Relaxed surfaces of Pt4Ge3Te3Sb2 (R3)

Miller indices refer to the conventional cell with roughly a = 8.9 Å, c = 10.9 Å. A slab's termination, or an adsorbate's site, needn't be the most stable one. Unless it was free, the lattice is the bulk crystal's, which may come from another functional.

A (10-11) slab (6 Ge, 8 Pt, 4 Sb and 6 Te atoms), relaxed in r2SCAN+rVV10 with the first 12 atoms held:
24
Lattice="6.33 0 0 0.0575 6.3297 0 0 0 25.3117" pbc="T T F"
Sb 3.98 2.372 10.239
Ge 5.565 5.602 10.287
Pt 6.336 3.274 10.955
Pt 3.251 0.022 11.147
Te 0.74 0.817 11.832
Sb 2.405 3.961 11.842
Ge 3.946 0.787 13.469
Te 5.564 3.935 13.479
Pt 3.114 3.051 14.227
Pt 6.242 0.089 14.323
Ge 0.792 2.376 15.013
Te 2.459 5.568 15.028
Te 5.43 4.284 7.105
Ge 4.03 1.261 7.452
Pt 3.03 3.383 8.005
Pt 6.15 0.313 8.14
Ge 0.694 2.639 8.603
Te 2.353 5.819 8.553
Sb 4.044 2.578 16.697
Ge 5.674 5.763 16.67
Pt 0.168 3.437 17.144
Pt 3.306 0.16 17.263
Te 0.903 1.072 18.172
Sb 2.418 4.268 18.277

A (10-11) slab (6 Ge, 8 Pt, 4 Sb and 6 Te atoms), relaxed in r2SCAN+rVV10 with the first 12 atoms held:
24
Lattice="6.33 0 0 0.0575 6.3297 0 0 0 25.3985" pbc="T T F"
Ge 3.946 0.787 10.371
Te 5.564 3.935 10.38
Pt 3.114 3.051 11.128
Pt 6.242 0.089 11.224
Ge 0.792 2.376 11.914
Te 2.459 5.568 11.929
Sb 4.037 2.314 13.469
Ge 5.623 5.544 13.518
Pt 0.063 3.216 14.185
Pt 3.366 6.294 14.378
Te 0.797 0.759 15.063
Sb 2.463 3.903 15.073
Sb 4.096 1.954 7.031
Ge 5.396 5.083 7.645
Pt 6.33 2.921 7.99
Pt 3.312 6.113 8.226
Te 0.767 0.546 8.636
Sb 2.45 3.657 8.573
Ge 3.944 0.527 16.787
Te 5.561 3.683 16.821
Pt 3.108 2.82 17.355
Pt 6.306 6.092 17.404
Ge 0.952 1.879 17.878
Te 2.379 5.223 18.319

A (11-20) slab (9 Ge, 12 Pt, 6 Sb and 9 Te atoms), relaxed in r2SCAN+rVV10 with the first 14 atoms held:
36
Lattice="6.33 0 0 -0.115 8.9104 0 0 0 27.8382" pbc="T T F"
Te 0.766 2.234 11.636
Te 3.871 4.483 11.706
Sb 3.925 1.09 12.806
Pt 0.03 4.581 12.806
Sb 2.235 7.742 12.806
Pt 6.209 8.886 12.943
Ge 2.326 4.466 13.902
Ge 5.48 6.682 13.946
Pt 3.022 2.279 14.994
Pt 3.159 6.598 14.978
Ge 0.765 1.14 15.067
Te 5.533 3.324 15.076
Te 0.708 6.689 16.132
Te 3.928 0.028 16.202
Te 6.224 6.873 7.213
Sb 1.721 2.627 8.14
Sb 3.823 5.608 8.083
Pt 0.326 0.313 8.564
Pt 6.215 4.515 8.617
Ge 5.466 2.329 9.484
Ge 2.403 8.851 9.496
Pt 3.179 2.108 10.439
Pt 3.057 6.698 10.462
Ge 0.795 5.606 10.618
Te 5.529 7.81 10.586
Sb 2.264 3.289 17.267
Sb 3.887 5.55 17.315
Pt 0.113 0.139 17.354
Pt 6.261 4.406 17.422
Ge 2.426 0.117 18.425
Ge 5.532 2.21 18.47
Pt 3.273 2.26 19.342
Ge 0.884 5.752 19.292
Pt 3.057 6.868 19.367
Te 5.545 7.818 19.809
Te 2.755 4.464 20.815

A (02-21) slab (9 Ge, 12 Pt, 6 Sb and 9 Te atoms), relaxed in r2SCAN+rVV10 with the first 15 atoms held:
36
Lattice="8.9112 0 0 -4.3739 7.7639 0 0 0 25.2509" pbc="T T F"
Sb 5.654 1.904 10.78
Te 0.022 3.84 10.806
Te -3.253 5.834 10.841
Ge 0.02 1.308 11.702
Sb 3.417 3.211 11.709
Ge -1.049 7.09 11.722
Te 2.313 6.485 12.6
Pt 2.216 1.22 12.978
Pt 6.81 1.387 13.077
Pt -0.043 5.233 13.145
Pt 4.562 5.076 13.201
Ge -2.155 3.878 13.58
Sb -3.176 7.064 14.445
Te 4.478 1.236 14.471
Te 1.203 3.23 14.507
Te 5.078 1.246 7.139
Te 5.028 6.471 7.137
Sb -1.09 5.778 7.814
Ge 4.507 4.002 8.259
Ge 7.338 1.733 8.452
Te 2.111 1.4 8.715
Pt -2.18 3.906 9.381
Pt 2.336 3.979 9.447
Pt 8.74 0.007 9.482
Pt -0.008 7.69 9.463
Ge 2.208 6.444 9.83
Ge 3.416 4.529 15.277
Ge 0.105 6.413 15.359
Sb 7.801 0.573 15.533
Te -2.19 3.901 16.483
Pt 2.231 6.199 16.514
Pt -1.944 6.568 16.641
Pt 4.151 2.722 16.688
Pt 0.229 2.502 16.79
Ge 2.257 1.206 17.132
Sb 2.104 3.998 18.036

A (2-1-13) slab (12 Ge, 16 Pt, 8 Sb and 12 Te atoms), relaxed in r2SCAN+rVV10 with the first 20 atoms held:
48
Lattice="6.33 0 0 0.0575 14.2054 0 0 0 24.9003" pbc="T T F"
Pt 3.308 7.061 10.403
Pt 6.242 0.04 10.456
Sb 4.037 9.57 10.637
Te 2.459 13.17 10.708
Te 5.564 3.859 11.414
Te 0.797 7.468 11.37
Pt 3.114 2.734 11.69
Pt 0.063 10.058 11.68
Ge 0.792 1.78 12.093
Ge 5.623 12.44 12.12
Ge 4.004 6.711 12.823
Sb 2.463 10.278 12.781
Pt 3.366 12.728 13.224
Pt 6.3 5.706 13.276
Sb 4.037 1.031 13.457
Te 2.459 4.631 13.528
Te 5.622 9.526 14.234
Te 0.855 13.134 14.191
Pt 0.063 1.52 14.5
Pt 3.171 8.401 14.51
Sb 2.166 13.019 7.033
Sb 4.119 3.574 7.643
Te 2.377 7.365 7.76
Ge 4.098 9.364 7.81
Pt 3.079 1.14 7.868
Pt 6.343 8.486 7.993
Te 0.519 1.719 8.303
Te 5.7 12.578 8.379
Pt 3.119 11.342 8.83
Pt 6.307 4.269 8.972
Ge 0.792 10.423 9.284
Ge 5.519 6.569 9.372
Sb 2.471 4.528 9.789
Ge 3.964 1.045 10.113
Ge 0.869 7.434 14.794
Ge 5.696 4.006 15.071
Sb 2.439 1.929 15.576
Ge 4.061 12.27 15.622
Pt 3.394 4.367 15.939
Pt 6.362 11.31 16.041
Te 2.543 10.129 16.54
Sb 3.962 6.845 16.601
Pt 3.263 14.086 17.02
Te 5.537 1.071 17.138
Pt 0.185 7.177 17.078
Ge 1.002 13.268 17.125
Te 1.026 4.669 17.222
Ge 6.263 9.478 17.662
